Relaxed crystal structures

Zr7B3 (R-3m), relaxed in r2SCAN:
{"group": "R-3m", "cell": {"a": 3.447, "c": 55.981}, "sites": [["Zr", "3a", 0, 0, 0], ["Zr", "6c", 0, 0, 0.1432], ["Zr", "6c", 0, 0, 0.2872], ["Zr", "6c", 0, 0, 0.4266], ["B", "3b", 0, 0, 0.5], ["B", "6c", 0, 0, 0.0701]]}

Zr7B3 (P63mc), relaxed in r2SCAN:
{"group": "P6_3mc", "cell": {"a": 8.651, "c": 5.466}, "sites": [["Zr", "2b", "1/3", "2/3", 0.06], ["Zr", "6c", 0.1223, 0.8777, 0.2523], ["Zr", "6c", 0.5424, 0.4576, 0.054], ["B", "6c", 0.8127, 0.1873, 0.3305]]}

Zr7B3 (Cmcm), relaxed in r2SCAN:
{"group": "Cmcm", "cell": {"a": 3.512, "b": 61.478, "c": 3.233}, "sites": [["Zr", "4c", 0, 0.5217, 0.25], ["Zr", "4c", 0, 0.9446, 0.25], ["Zr", "4c", 0, 0.0991, 0.25], ["Zr", "4c", 0, 0.3668, 0.25], ["Zr", "4c", 0, 0.1664, 0.25], ["Zr", "4c", 0, 0.3, 0.25], ["Zr", "4c", 0, 0.2334, 0.25], ["B", "4c", 0, 0.9922, 0.25], ["B", "4c", 0, 0.5695, 0.25], ["B", "4c", 0, 0.4154, 0.25]]}

Zr7B3 (R-3m), relaxed in r2SCAN:
{"group": "R-3m", "cell": {"a": 3.204, "c": 118.103}, "sites": [["Zr", "6c", 0, 0, 0.015], ["Zr", "6c", 0, 0, 0.0445], ["Zr", "6c", 0, 0, 0.7343], ["Zr", "6c", 0, 0, 0.0894], ["Zr", "6c", 0, 0, 0.7782], ["Zr", "6c", 0, 0, 0.1336], ["Zr", "6c", 0, 0, 0.8222], ["B", "6c", 0, 0, 0.3334], ["B", "6c", 0, 0, 0.3634], ["B", "6c", 0, 0, 0.6966]]}

Zr7B3 (P-3m1), relaxed in r2SCAN:
{"group": "P-3m1", "cell": {"a": 3.206, "c": 39.385}, "sites": [["Zr", "2c", 0, 0, 0.0449], ["Zr", "2c", 0, 0, 0.1335], ["Zr", "2d", "1/3", "2/3", 0.2033], ["Zr", "2d", "1/3", "2/3", 0.7319], ["Zr", "2d", "1/3", "2/3", 0.3349], ["Zr", "2d", "1/3", "2/3", 0.5992], ["Zr", "2d", "1/3", "2/3", 0.4666], ["B", "2d", "1/3", "2/3", -0.0001], ["B", "2d", "1/3", "2/3", 0.0898], ["B", "2d", "1/3", "2/3", 0.9101]]}

Zr7B3 (P-6m2), relaxed in r2SCAN:
{"group": "P-6m2", "cell": {"a": 3.204, "c": 156.881}, "sites": [["Zr", "1a", 0, 0, 0], ["Zr", "2g", 0, 0, 0.0225], ["Zr", "2g", 0, 0, 0.045], ["Zr", "2g", 0, 0, 0.0675], ["Zr", "2g", 0, 0, 0.09], ["Zr", "2g", 0, 0, 0.1125], ["Zr", "2g", 0, 0, 0.1347], ["Zr", "2h", "1/3", "2/3", 0.1521], ["Zr", "2g", 0, 0, 0.1685], ["Zr", "2h", "1/3", "2/3", 0.1851], ["Zr", "2g", 0, 0, 0.2017], ["Zr", "2h", "1/3", "2/3", 0.2183], ["Zr", "2g", 0, 0, 0.2349], ["Zr", "2h", "1/3", "2/3", 0.2514], ["Zr", "2g", 0, 0, 0.268], ["Zr", "2h", "1/3", "2/3", 0.2846], ["Zr", "2g", 0, 0, 0.3011], ["Zr", "2h", "1/3", "2/3", 0.3177], ["Zr", "2g", 0, 0, 0.3343], ["Zr", "2h", "1/3", "2/3", 0.3509], ["Zr", "2g", 0, 0, 0.3674], ["Zr", "2h", "1/3", "2/3", 0.384], ["Zr", "2g", 0, 0, 0.4006], ["Zr", "2h", "1/3", "2/3", 0.4171], ["Zr", "2g", 0, 0, 0.4337], ["Zr", "2h", "1/3", "2/3", 0.4503], ["Zr", "2g", 0, 0, 0.4669], ["Zr", "2h", "1/3", "2/3", 0.4834], ["Zr", "1b", 0, 0, 0.5], ["B", "2h", "1/3", "2/3", 0.0112], ["B", "2i", "2/3", "1/3", 0.0112], ["B", "2h", "1/3", "2/3", 0.0337], ["B", "2i", "2/3", "1/3", 0.0337], ["B", "2h", "1/3", "2/3", 0.0562], ["B", "2i", "2/3", "1/3", 0.0562], ["B", "2h", "1/3", "2/3", 0.0787], ["B", "2i", "2/3", "1/3", 0.0787], ["B", "2h", "1/3", "2/3", 0.1012], ["B", "2i", "2/3", "1/3", 0.1012], ["B", "2h", "1/3", "2/3", 0.1238], ["B", "2i", "2/3", "1/3", 0.1238]]}

Zr7B3 (P21/m), relaxed in r2SCAN:
{"group": "P2_1/m", "cell": {"a": 5.081, "b": 3.253, "c": 21.265, "beta": 93.14}, "sites": [["Zr", "2e", 0.103, 0.25, 0.3994], ["Zr", "2e", 0.1745, 0.25, 0.7102], ["Zr", "2e", 0.244, 0.25, 0.9778], ["Zr", "2e", 0.3168, 0.25, 0.2453], ["Zr", "2e", 0.3831, 0.25, 0.5553], ["Zr", "2e", 0.7231, 0.25, 0.8899], ["Zr", "2e", 0.7891, 0.25, 0.154], ["B", "2e", 0.5526, 0.25, 0.3533], ["B", "2e", 0.6231, 0.25, 0.6644], ["B", "2e", 0.9148, 0.25, 0.5083]]}
